Relaxed surfaces of Fe2Pt5 (C2/c)

Miller indices refer to the conventional cell with roughly a = 12.4 Å, b = 4.8 Å, c = 7.1 Å, beta = 93.5°. A slab's termination, or an adsorbate's site, needn't be the most stable one. Unless it was free, the lattice is the bulk crystal's, which may come from another functional.

A (201) slab (12 Fe and 30 Pt atoms, net moment 51.8 μB), relaxed in r2SCAN:
42
Lattice="4.7056 0 0 -2.3528 9.6839 0 0 0 25.786" pbc="T T F"
Pt 1.496 6.794 7.247
Fe 1.45 1.13 7.268
Pt 3.695 2.586 7.281
Pt -0.867 5.363 7.263
Pt -0.852 8.115 7.256
Fe 1.505 4.12 7.375
Pt 1.427 9.572 7.353
Pt 0.858 2.561 9.329
Fe 0.825 8.08 9.432
Fe 3.215 1.329 9.522
Pt 3.167 4.031 9.544
Pt -1.425 9.543 9.483
Pt 0.8 5.413 9.559
Pt -1.516 6.859 9.716
Pt 1.506 9.517 11.585
Pt 1.553 1.28 11.74
Fe -0.849 5.363 11.74
Pt 3.904 2.636 11.773
Pt 1.403 6.829 11.786
Fe -0.846 8.279 11.828
Pt 1.505 4.116 11.904
Pt -1.505 6.8 13.882
Fe 0.846 2.637 13.958
Pt 3.303 4.087 14
Fe 0.849 5.553 14.046
Pt 0.802 8.279 14.013
Pt -1.553 9.635 14.046
Pt 3.199 1.398 14.201
Pt 1.516 4.056 16.07
Pt -0.8 5.502 16.227
Pt 1.538 6.885 16.242
Pt 1.425 1.373 16.303
Fe 1.49 9.587 16.264
Fe 3.881 2.836 16.354
Pt -0.858 8.355 16.457
Pt 3.278 1.344 18.433
Fe -1.505 6.795 18.411
Fe 0.903 0.102 18.518
Pt 0.852 2.8 18.53
Pt 3.209 4.122 18.539
Pt 0.867 5.553 18.523
Pt 1.011 8.329 18.505

A (010) slab (20 Fe and 50 Pt atoms, net moment 86.8 μB), relaxed in r2SCAN:
70
Lattice="7.0764 0 0 0.7847 12.3281 0 0 0 24.3765" pbc="T T F"
Pt 5.03 2.662 7.202
Pt 6.369 9.666 7.202
Fe 2.92 0.963 7.312
Pt 7.088 4.552 7.3
Pt 4.311 7.776 7.3
Fe 1.403 11.365 7.312
Pt 2.161 6.164 7.399
Pt 5.307 0 7.741
Pt 0.428 1.652 7.728
Pt 2.525 3.512 7.714
Pt 1.798 8.816 7.714
Pt 3.895 10.676 7.728
Fe 4.647 5.195 7.808
Fe 6.752 7.133 7.808
Pt 6.029 3.526 9.539
Pt 5.37 8.802 9.539
Pt 1.769 0 9.567
Pt 3.94 1.608 9.552
Fe 1.064 5.205 9.573
Fe 3.259 7.123 9.573
Pt 7.459 10.721 9.552
Fe 6.412 0.968 10.104
Pt 1.461 2.66 10.145
Pt 5.7 6.164 10.105
Pt 2.862 9.668 10.145
Fe 4.988 11.36 10.104
Pt 3.512 4.556 10.151
Pt 0.81 7.772 10.151
Pt 4.985 2.647 11.845
Pt 6.415 9.681 11.845
Fe 2.871 0.967 11.862
Pt 7.059 4.566 11.912
Pt 4.34 7.762 11.912
Fe 1.452 11.361 11.862
Pt 2.161 6.164 11.981
Pt 5.307 0 12.396
Pt 0.41 1.598 12.465
Pt 2.484 3.517 12.531
Fe 4.597 5.197 12.515
Fe 6.802 7.131 12.515
Pt 1.839 8.811 12.531
Pt 3.913 10.73 12.465
Pt 3.956 1.608 14.226
Pt 6.008 3.504 14.231
Pt 5.391 8.824 14.231
Pt 7.443 10.72 14.226
Pt 1.769 0 14.271
Fe 1.057 5.196 14.273
Fe 3.266 7.132 14.273
Fe 6.404 0.959 14.803
Pt 1.44 2.638 14.837
Pt 3.529 4.557 14.825
Pt 5.7 6.164 14.809
Pt 0.794 7.772 14.825
Pt 2.883 9.69 14.837
Fe 4.995 11.369 14.803
Fe 2.822 0.969 16.568
Pt 7.041 4.512 16.648
Pt 2.161 6.164 16.635
Pt 4.358 7.816 16.648
Fe 1.501 11.36 16.568
Pt 4.943 2.652 16.663
Pt 6.456 9.676 16.663
Pt 5.307 0 16.978
Pt 0.38 1.612 17.077
Fe 4.548 5.201 17.064
Fe 6.851 7.127 17.064
Pt 3.943 10.716 17.077
Pt 2.439 3.502 17.175
Pt 1.884 8.827 17.175

A (31-2) slab (20 Fe and 50 Pt atoms, net moment 86.7 μB), relaxed in r2SCAN:
70
Lattice="9.3919 0 0 -1.9981 9.1639 0 0 0 24.7329" pbc="T T F"
Fe 3.686 1.059 7.316
Pt 8.812 2.392 7.325
Pt 5.321 6.349 7.304
Pt 4.67 3.657 7.361
Fe 0.306 4.971 7.431
Pt 0.94 7.621 7.396
Pt 6.074 8.936 7.363
Pt 3.483 8.463 7.794
Pt 1.273 0.49 7.912
Pt 2.036 3.075 7.878
Pt 7.21 4.574 7.876
Pt 2.769 5.698 7.854
Fe 6.397 1.816 8.035
Fe 7.839 7.08 7.992
Pt 4.088 2.186 9.533
Fe 4.88 4.992 9.522
Pt 0.476 6.253 9.621
Pt 8.483 1.033 9.707
Pt -0.183 3.63 9.65
Pt 5.834 7.453 9.713
Fe 1.453 8.777 9.678
Pt 5.912 0.348 10.31
Fe 1.61 1.769 10.301
Pt 6.55 3.143 10.286
Pt 2.541 4.281 10.399
Fe 7.515 5.569 10.426
Pt 3.181 6.909 10.351
Pt -1.039 8.391 10.389
Pt 3.669 1.018 11.917
Pt 5.277 6.068 11.94
Fe 6.054 8.831 11.897
Fe 4.603 3.518 12.021
Pt 0.281 4.902 12.007
Pt 1.031 7.53 12.027
Pt -0.365 2.161 12.077
Pt 6.362 1.634 12.706
Pt 7.112 4.262 12.726
Fe 2.79 5.646 12.712
Pt 7.759 7.003 12.655
Fe 1.34 0.333 12.836
Pt 2.117 3.096 12.793
Pt 3.725 8.146 12.816
Pt 8.433 0.773 14.344
Fe -0.121 3.595 14.307
Pt 4.853 4.882 14.334
Pt 4.213 2.255 14.382
Pt 0.843 6.021 14.447
Fe 5.784 7.395 14.432
Pt 1.482 8.816 14.423
Pt 1.56 1.711 15.02
Pt -1.089 8.131 15.025
Fe 5.941 0.387 15.055
Pt 6.918 2.911 15.112
Pt 7.576 5.534 15.082
Fe 2.514 4.172 15.211
Pt 3.306 6.978 15.2
Fe -0.445 2.084 16.741
Fe 0.997 7.347 16.698
Pt 6.121 8.674 16.821
Pt 3.911 0.701 16.939
Pt 4.625 3.466 16.879
Pt 0.184 4.59 16.857
Pt 5.358 6.089 16.855
Pt 6.454 1.543 17.337
Fe 7.088 4.193 17.302
Pt 1.319 0.228 17.37
Pt 2.072 2.815 17.429
Pt 2.724 5.507 17.372
Pt -1.419 6.772 17.408
Fe 3.708 8.105 17.417

A (101) slab (16 Fe and 40 Pt atoms, net moment 69.2 μB), relaxed in r2SCAN:
56
Lattice="4.7056 0 0 0 14.6212 0 0 0 26.1533" pbc="T T F"
Pt 1.291 0.775 7.366
Fe 3.72 14.232 7.613
Fe 3.293 6.875 7.728
Pt 0.96 5.814 8.131
Pt 1.399 12.89 8.079
Pt 3.223 4.379 8.399
Pt 3.801 11.579 8.403
Pt 0.87 3.096 8.74
Pt 1.437 10.31 8.783
Pt 3.281 1.705 9.021
Pt 3.786 8.938 9.035
Fe 1.462 7.8 9.653
Fe 0.842 0.478 9.758
Pt 3.817 6.391 10.115
Pt 3.241 13.71 10.053
Fe 1.574 4.949 10.508
Fe 0.792 12.24 10.495
Pt 3.904 3.839 11.085
Pt 3.163 11.181 11.1
Pt 1.576 2.411 11.362
Pt 0.775 9.718 11.384
Pt 3.902 1.082 11.77
Pt 3.138 8.409 11.787
Pt 0.855 6.983 12.11
Pt 1.505 14.272 12.124
Fe 3.211 5.863 12.688
Fe 3.844 13.178 12.685
Pt 0.986 4.465 13.066
Pt 1.367 11.759 13.087
Fe 3.215 3.046 13.468
Fe 3.848 10.362 13.465
Pt 0.848 1.953 14.03
Pt 1.498 9.242 14.043
Pt 3.156 0.521 14.383
Pt 3.921 7.815 14.366
Pt 1.578 6.507 14.77
Pt 0.777 13.814 14.791
Pt 3.896 5.044 15.054
Pt 3.155 12.386 15.068
Fe 0.778 11.276 15.645
Fe 1.561 3.985 15.658
Pt 3.241 9.833 16.038
Pt 3.818 2.515 16.1
Fe 1.511 1.125 16.396
Fe 0.891 8.424 16.5
Pt 3.273 7.287 17.119
Pt 3.777 14.52 17.132
Pt 0.916 5.914 17.37
Pt 1.483 13.129 17.413
Pt 3.257 4.646 17.75
Pt 3.836 11.846 17.754
Pt 1.392 10.411 18.022
Pt 0.954 3.335 18.074
Fe 3.765 9.349 18.425
Fe 3.339 1.993 18.54
Pt 1.062 0.828 18.787
